Relaxed surfaces of N2Be10O7 (R3m)

Miller indices refer to the conventional cell with roughly a = 2.7 Å, c = 60.5 Å. A slab's termination, or an adsorbate's site, needn't be the most stable one. Unless it was free, the lattice is the bulk crystal's, which may come from another functional.

A (10-11) slab (50 Be, 10 N and 35 O atoms), relaxed in r2SCAN with the first 31 atoms held:
95
Lattice="2.7338 0 0 -1.3669 20.1672 0 0 0 24.4004" pbc="T T F"
O 0 11.183 10.189
Be 0 9.538 10.254
Be 0 5.196 10.424
O 0 6.84 10.359
O 0 2.503 10.529
Be 0 0.87 10.593
Be 0 19.541 11.441
N 0 17.86 11.507
Be 0 16.138 11.575
Be 0 11.771 11.746
O 0 13.416 11.681
Be 0 7.428 11.916
O 0 9.073 11.851
O 0 4.731 12.022
Be 0 3.085 12.086
N 0 0.191 12.199
Be 1.367 17.908 12.295
Be 1.367 13.972 12.449
O 1.367 15.617 12.385
Be 1.367 9.63 12.619
O 1.367 11.275 12.555
O 1.367 6.933 12.725
Be 1.367 5.288 12.789
O 1.367 2.595 12.895
Be 1.367 0.962 12.959
Be 1.367 19.634 13.807
Be 1.367 16.231 13.941
N 1.367 17.953 13.873
O 1.367 13.508 14.047
Be 1.367 11.863 14.112
O 1.367 9.166 14.217
N 0 17.739 6.622
Be 0 19.324 6.712
Be 0 16.203 6.946
O 0 13.234 7.046
O 0 8.879 7.254
Be 0 11.771 7.343
O 0 4.52 7.421
Be 1.367 17.887 7.431
N 1.367 20.107 7.411
Be 0 7.408 7.516
O 1.367 15.497 7.544
Be 1.367 13.846 7.582
Be 0 3.042 7.66
Be 1.367 9.457 7.835
O 1.367 11.112 7.837
Be 1.367 5.092 8.007
O 1.367 6.752 8.008
Be 1.367 0.726 8.093
O 1.367 2.388 8.152
N 1.367 17.779 9.087
Be 1.367 19.454 9.053
Be 1.367 16.086 9.163
Be 1.367 11.727 9.443
O 1.367 13.345 9.354
O 1.367 8.981 9.542
Be 1.367 7.365 9.614
O 1.367 4.633 9.708
N 1.367 0.108 9.837
Be 1.367 3.005 9.773
Be 0 17.823 9.895
O 0 15.553 9.993
Be 0 13.903 10.058
Be 1.367 7.512 14.272
Be 1.367 3.179 14.442
O 1.367 4.82 14.384
N 1.367 0.315 14.578
Be 0 14.115 14.741
O 0 15.773 14.729
Be 0 17.804 14.737
Be 0 9.743 14.908
O 0 11.37 14.877
O 0 7.013 15.043
Be 0 5.392 15.084
Be 0 1.113 15.24
O 0 2.689 15.22
Be 0 19.789 16.094
O 0 13.645 16.394
Be 0 11.969 16.514
N 0 18.123 16.457
O 0 9.264 16.574
Be 0 7.602 16.694
Be 0 16.432 16.696
O 0 4.878 16.761
Be 1.367 14.315 16.848
Be 0 3.209 16.886
N 0 0.262 16.987
Be 1.367 9.961 17.001
Be 1.367 18.649 17.031
Be 1.367 5.581 17.182
O 1.367 11.454 17.155
O 1.367 15.79 17.162
O 1.367 7.071 17.324
Be 1.367 1.149 17.481
O 1.367 2.653 17.51

A (11-20) slab (80 Be, 16 N and 56 O atoms), relaxed in r2SCAN:
152
Lattice="4.7351 0 0 1.5784 20.1517 0 0 0 22.9884" pbc="T T F"
N 4.792 17.746 6.477
O 1.562 15.365 6.702
Be 4.974 16.161 6.738
Be 1.587 18.179 6.666
Be 4.786 19.339 6.682
N 1.573 19.963 6.733
O 1.473 2.279 6.792
O 4.749 4.494 6.829
O 1.527 6.668 6.843
O 4.768 8.849 6.846
O 1.547 11.021 6.838
O 4.782 13.189 6.803
Be 1.299 0.763 6.853
Be 4.869 2.993 6.98
Be 1.383 5.168 7.007
Be 4.897 7.348 7.018
Be 1.403 9.523 7.018
Be 4.914 11.696 7.003
Be 1.407 13.882 6.958
Be 2.424 15.991 7.885
N 2.407 17.677 7.947
Be 4 17.722 7.925
Be 3.922 0.688 8.02
Be 2.345 2.842 8.037
Be 3.943 13.802 8.013
O 3.99 15.462 7.965
N 3.932 20.127 7.981
O 3.912 2.327 8.076
O 2.349 4.505 8.098
Be 3.906 5.05 8.075
O 3.927 6.7 8.119
Be 2.372 7.234 8.085
O 2.368 8.883 8.123
Be 3.926 9.419 8.087
O 3.944 11.068 8.115
Be 2.39 11.607 8.071
O 2.382 13.263 8.084
Be 2.398 19.331 8.122
O 1.602 15.451 9.426
Be 4.742 15.963 9.387
Be 1.624 17.577 9.373
N 4.757 17.674 9.365
Be 4.768 19.33 9.429
N 1.582 20.139 9.449
Be 1.566 0.731 9.455
O 1.562 2.348 9.461
Be 4.715 2.865 9.478
O 4.715 4.513 9.476
Be 1.558 5.047 9.491
O 1.564 6.698 9.485
Be 4.728 7.239 9.501
O 4.734 8.889 9.488
Be 1.573 9.429 9.5
O 1.579 11.081 9.481
Be 4.741 11.62 9.489
O 4.745 13.273 9.456
Be 1.591 13.8 9.465
Be 3.944 0.708 10.813
O 3.929 2.34 10.819
Be 2.354 2.869 10.81
O 2.357 4.515 10.82
Be 3.93 5.051 10.816
O 3.928 6.7 10.824
Be 2.358 7.238 10.817
O 2.371 8.89 10.824
Be 3.944 9.429 10.818
O 3.943 11.083 10.821
Be 2.37 11.617 10.814
O 2.379 13.268 10.815
Be 3.961 13.788 10.802
O 3.966 15.432 10.789
Be 2.385 15.959 10.804
N 2.385 17.665 10.791
Be 3.981 17.665 10.783
Be 2.369 19.326 10.798
N 3.952 20.118 10.786
Be 1.577 0.708 12.176
O 1.561 2.34 12.169
Be 4.721 2.869 12.178
O 4.724 4.515 12.168
Be 1.562 5.051 12.173
O 1.561 6.7 12.165
Be 4.725 7.238 12.171
O 4.738 8.89 12.165
Be 1.576 9.429 12.171
O 1.576 11.083 12.168
Be 4.737 11.617 12.174
O 4.747 13.268 12.173
Be 1.593 13.788 12.186
O 1.599 15.432 12.2
Be 4.752 15.959 12.184
Be 1.614 17.665 12.205
N 4.752 17.665 12.197
Be 4.736 19.326 12.19
N 1.584 20.118 12.202
Be 3.933 0.731 13.534
O 3.93 2.348 13.527
Be 2.347 2.865 13.51
O 2.347 4.513 13.512
Be 3.925 5.047 13.497
O 3.932 6.698 13.503
Be 2.36 7.239 13.487
O 2.366 8.889 13.501
Be 3.94 9.429 13.488
O 3.947 11.081 13.507
Be 2.373 11.62 13.5
O 2.377 13.273 13.532
Be 3.959 13.8 13.523
N 3.95 20.139 13.54
O 3.969 15.451 13.563
Be 2.374 15.963 13.601
Be 3.991 17.577 13.616
N 2.39 17.674 13.623
Be 2.4 19.33 13.56
O 1.544 2.327 14.913
O 4.716 4.505 14.89
Be 1.538 5.05 14.914
O 1.559 6.7 14.869
Be 4.74 7.234 14.903
O 4.736 8.883 14.865
Be 1.558 9.419 14.902
O 1.576 11.068 14.873
Be 4.758 11.607 14.917
O 4.75 13.263 14.904
Be 4.765 19.331 14.867
Be 1.555 0.688 14.968
Be 4.712 2.842 14.951
Be 1.575 13.802 14.976
O 1.623 15.462 15.023
N 4.774 17.677 15.041
N 6.3 20.127 15.007
Be 4.792 15.991 15.103
Be 1.633 17.722 15.063
Be 2.502 2.993 16.008
Be 3.75 5.168 15.981
Be 2.529 7.348 15.971
Be 3.77 9.523 15.97
Be 2.547 11.696 15.985
Be 3.775 13.882 16.03
Be 3.667 0.763 16.135
O 3.894 6.668 16.146
O 2.401 8.849 16.143
O 3.841 2.279 16.197
O 2.381 4.494 16.16
O 3.915 11.021 16.15
O 2.415 13.189 16.185
O 3.93 15.365 16.287
Be 2.607 16.161 16.25
Be 3.955 18.179 16.323
Be 2.419 19.339 16.306
N 3.94 19.963 16.255
N 2.424 17.746 16.511

A (01-12) slab (50 Be, 10 N and 35 O atoms), relaxed in r2SCAN with the first 33 atoms held:
95
Lattice="2.7338 0 0 0 20.2134 0 0 0 25.0426" pbc="T T F"
Be 0 4.444 10.444
Be 1.367 15.362 10.508
O 0 6.085 10.573
N 1.367 17.08 10.643
Be 0 8.776 10.784
Be 1.367 18.757 10.774
O 0 10.418 10.912
Be 0 13.108 11.123
O 0 14.749 11.252
Be 0 17.035 11.431
N 0 19.48 11.622
Be 0 2.154 11.848
O 0 3.796 11.977
Be 0 6.487 12.188
O 0 8.128 12.316
Be 0 10.819 12.527
Be 1.367 20.157 12.467
O 1.367 1.573 12.594
O 0 12.461 12.656
Be 1.367 4.259 12.805
O 1.367 5.9 12.933
Be 0 15.177 12.868
N 0 16.895 13.003
Be 1.367 8.592 13.144
Be 0 18.572 13.134
O 1.367 10.233 13.273
Be 1.367 12.923 13.483
O 1.367 14.565 13.612
Be 1.367 16.85 13.791
N 1.367 19.295 13.982
Be 1.367 1.969 14.209
O 1.367 3.611 14.337
Be 1.367 6.302 14.548
Be 1.367 0.22 6.438
O 1.367 1.794 6.534
N 0 19.6 6.635
Be 0 2.536 6.725
Be 0 18.088 6.851
O 0 3.932 7.383
O 0 8.383 7.723
Be 0 6.885 7.806
Be 1.367 4.47 7.991
O 0 12.762 8.043
N 0 17.151 8.048
Be 0 11.265 8.148
O 1.367 6.162 8.198
Be 0 19.55 8.289
Be 1.367 8.903 8.372
Be 0 15.585 8.378
O 1.367 10.562 8.55
Be 1.367 13.246 8.712
O 1.367 14.914 8.856
Be 1.367 17.463 8.964
N 1.367 19.652 9.261
O 1.367 3.94 9.676
Be 1.367 2.411 9.767
Be 1.367 6.677 9.895
O 1.367 8.29 9.995
Be 0 0.082 10.149
O 0 1.748 10.196
Be 1.367 11.013 10.244
O 1.367 12.635 10.324
O 1.367 7.948 14.653
Be 0 19.978 14.827
O 0 1.409 14.88
Be 1.367 10.646 14.886
O 1.367 12.276 14.992
Be 0 4.096 15.112
O 0 5.726 15.231
Be 1.367 14.965 15.268
Be 0 8.441 15.426
N 1.367 16.682 15.482
O 0 10.053 15.571
Be 1.367 18.343 15.643
Be 0 12.804 15.767
O 0 14.378 15.899
Be 0 16.457 16.331
N 0 19.182 16.363
Be 0 1.767 16.624
O 0 3.456 16.67
Be 1.367 19.949 16.937
Be 0 6.114 16.957
O 0 7.777 17.006
O 1.367 1.235 17.205
Be 1.367 4.063 17.201
Be 0 10.46 17.28
O 0 12.117 17.345
O 1.367 5.532 17.521
Be 1.367 8.408 17.526
O 1.367 9.869 17.851
Be 1.367 12.699 17.909
N 0 16.402 18.072
Be 1.367 16.897 18.292
Be 0 14.786 18.388
O 1.367 14.04 18.59

A (10-14) slab (50 Be, 10 N and 35 O atoms), relaxed in r2SCAN with the first 37 atoms held:
95
Lattice="2.7338 0 0 0 20.3975 0 0 0 25.911" pbc="T T F"
O 1.367 4.861 10.816
Be 0 9.797 10.841
Be 0 19.87 10.861
Be 1.367 3.233 11.071
N 0 18.208 11.121
O 0 7.13 11.259
Be 0 16.506 11.388
N 1.367 0.372 11.519
Be 0 5.503 11.514
O 0 13.814 11.81
O 0 2.841 11.931
Be 1.367 18.347 11.898
Be 0 12.187 12.065
Be 0 1.226 12.184
O 1.367 16.082 12.253
O 0 9.521 12.482
Be 1.367 14.455 12.508
Be 0 7.894 12.737
O 1.367 11.789 12.926
O 0 5.227 13.155
Be 1.367 10.163 13.18
Be 1.367 20.237 13.2
Be 0 3.6 13.41
N 1.367 18.574 13.46
O 1.367 7.496 13.598
Be 1.367 16.872 13.727
N 0 0.739 13.858
Be 1.367 5.87 13.853
O 1.367 14.18 14.149
Be 0 18.714 14.237
O 1.367 3.207 14.27
Be 1.367 12.554 14.404
Be 1.367 1.593 14.523
O 0 16.448 14.592
O 1.367 9.887 14.821
Be 0 14.822 14.847
Be 1.367 8.261 15.076
O 0 13.226 7.224
O 1.367 15.594 7.611
Be 0 16.557 7.644
Be 0 11.787 7.689
Be 1.367 13.896 7.661
O 0 8.839 7.924
O 1.367 11.156 8.228
Be 0 7.404 8.367
Be 1.367 9.479 8.435
O 0 4.479 8.579
N 1.367 17.791 8.554
Be 1.367 19.464 8.555
O 1.367 6.79 8.911
Be 0 3.049 8.985
Be 1.367 5.136 9.118
N 0 20.23 9.12
Be 1.367 16.116 9.202
O 1.367 2.402 9.523
O 1.367 13.508 9.515
Be 0 18.113 9.486
Be 1.367 0.782 9.778
Be 1.367 11.888 9.781
O 0 15.735 9.939
O 1.367 9.18 10.179
Be 0 14.054 10.192
Be 1.367 7.571 10.469
O 0 11.449 10.576
O 0 12.15 15.212
O 1.367 5.609 15.457
Be 0 10.533 15.453
Be 0 0.218 15.669
Be 1.367 3.958 15.77
O 0 7.871 15.872
N 0 18.94 15.896
Be 0 6.244 16.106
Be 0 17.263 16.147
N 1.367 1.12 16.219
O 0 14.54 16.497
O 0 3.607 16.562
Be 0 12.905 16.804
Be 1.367 19.024 16.767
Be 0 1.995 16.888
Be 1.367 15.275 16.866
O 1.367 16.762 16.861
O 0 10.263 17.134
Be 0 8.624 17.459
Be 1.367 10.974 17.508
O 1.367 12.475 17.491
O 0 6.013 17.769
Be 1.367 0.695 18.169
Be 0 4.376 18.15
Be 1.367 6.706 18.16
O 1.367 8.214 18.151
N 1.367 19.425 18.398
N 0 1.646 18.593
O 1.367 4.041 18.865
Be 0 19.21 18.871
Be 1.367 2.529 18.992
